Relaxed structures: ZrPd5

In ZrPd5, every Pd atom was replaced by Ni or Ag. Each began in the structure of ZrPd5, and the atoms and the lattice relaxed within its symmetry.

ZrPd5 (Cmmm), relaxed in vdW-DF3-opt2 (Quantum ESPRESSO):
{"group": "Cmmm", "cell": {"a": 4.002, "b": 11.751, "c": 4.002}, "sites": [["Pd", "2c", 0, 0.5, 0.5], ["Pd", "4i", 0, 0.3358, 0], ["Pd", "4j", 0, 0.1671, 0.5], ["Zr", "2a", 0, 0, 0]]}

ZrPd5 (Cmmm), relaxed in r2SCAN+rVV10 (our DFT code):
{"group": "Cmmm", "cell": {"a": 3.986, "b": 11.701, "c": 3.986}, "sites": [["Pd", "2c", 0, 0.5, 0.5], ["Pd", "4i", 0, 0.3357, 0], ["Pd", "4j", 0, 0.1673, 0.5], ["Zr", "2a", 0, 0, 0]]}

ZrNi5 (Cmmm), relaxed in vdW-DF3-opt2 (Quantum ESPRESSO):
{"group": "Cmmm", "cell": {"a": 3.669, "b": 10.746, "c": 3.675}, "sites": [["Ni", "2c", 0, 0.5, 0.5], ["Ni", "4i", 0, 0.328, 0], ["Ni", "4j", 0, 0.1752, 0.5], ["Zr", "2a", 0, 0, 0]]}

ZrNi5 (Cmmm), relaxed in r2SCAN+rVV10 (our DFT code):
{"group": "Cmmm", "cell": {"a": 3.652, "b": 10.681, "c": 3.664}, "sites": [["Ni", "2c", 0, 0.5, 0.5], ["Ni", "4i", 0, 0.3274, 0], ["Ni", "4j", 0, 0.1757, 0.5], ["Zr", "2a", 0, 0, 0]]}

ZrAg5 (Cmmm), relaxed in PBEsol (our DFT code):
{"group": "Cmmm", "cell": {"a": 4.261, "b": 12.204, "c": 4.057}, "sites": [["Ag", "2c", 0, 0.5, 0.5], ["Ag", "4i", 0, 0.3329, 0], ["Ag", "4j", 0, 0.1688, 0.5], ["Zr", "2a", 0, 0, 0]]}

ZrAg5 (Cmmm), relaxed in vdW-DF3-opt2 (Quantum ESPRESSO):
{"group": "Cmmm", "cell": {"a": 4.321, "b": 12.295, "c": 4.084}, "sites": [["Ag", "2c", 0, 0.5, 0.5], ["Ag", "4i", 0, 0.3332, 0], ["Ag", "4j", 0, 0.1685, 0.5], ["Zr", "2a", 0, 0, 0]]}

ZrAg5 (Cmmm), relaxed in r2SCAN+rVV10 (our DFT code):
{"group": "Cmmm", "cell": {"a": 4.305, "b": 12.268, "c": 4.063}, "sites": [["Ag", "2c", 0, 0.5, 0.5], ["Ag", "4i", 0, 0.3325, 0], ["Ag", "4j", 0, 0.1693, 0.5], ["Zr", "2a", 0, 0, 0]]}

ZrAg5 (Cmmm), relaxed in HSE06 (our DFT code):
{"group": "Cmmm", "cell": {"a": 4.377, "b": 12.477, "c": 4.07}, "sites": [["Ag", "2c", 0, 0.5, 0.5], ["Ag", "4i", 0, 0.3335, 0], ["Ag", "4j", 0, 0.1687, 0.5], ["Zr", "2a", 0, 0, 0]]}

ZrAg5 (Cmmm), held on the lattice of ZrPd5, relaxed in r2SCAN (our DFT code):
{"group": "Cmmm", "cell": {"a": 4.004, "b": 11.751, "c": 4.003}, "sites": [["Ag", "2c", 0, 0.5, 0.5], ["Ag", "4i", 0, 0.3317, 0], ["Ag", "4j", 0, 0.1689, 0.5], ["Zr", "2a", 0, 0, 0]]}

ZrAg5 (Cmmm), held on the lattice of ZrPd5, relaxed in PBEsol (our DFT code):
{"group": "Cmmm", "cell": {"a": 3.969, "b": 11.668, "c": 3.971}, "sites": [["Ag", "2c", 0, 0.5, 0.5], ["Ag", "4i", 0, 0.3321, 0], ["Ag", "4j", 0, 0.1687, 0.5], ["Zr", "2a", 0, 0, 0]]}

ZrAg5 (Cmmm), held on the lattice of ZrPd5, relaxed in vdW-DF3-opt2 (Quantum ESPRESSO):
{"group": "Cmmm", "cell": {"a": 4.002, "b": 11.751, "c": 4.002}, "sites": [["Ag", "2c", 0, 0.5, 0.5], ["Ag", "4i", 0, 0.3322, 0], ["Ag", "4j", 0, 0.1685, 0.5], ["Zr", "2a", 0, 0, 0]]}

ZrAg5 (Cmmm), held on the lattice of ZrPd5, relaxed in r2SCAN+rVV10 (our DFT code):
{"group": "Cmmm", "cell": {"a": 3.986, "b": 11.702, "c": 3.985}, "sites": [["Ag", "2c", 0, 0.5, 0.5], ["Ag", "4i", 0, 0.3317, 0], ["Ag", "4j", 0, 0.169, 0.5], ["Zr", "2a", 0, 0, 0]]}

ZrAg5 (Cmmm), held on the lattice of ZrPd5, relaxed in HSE06 (our DFT code):
{"group": "Cmmm", "cell": {"a": 4.012, "b": 11.712, "c": 4.002}, "sites": [["Ag", "2c", 0, 0.5, 0.5], ["Ag", "4i", 0, 0.3321, 0], ["Ag", "4j", 0, 0.1689, 0.5], ["Zr", "2a", 0, 0, 0]]}
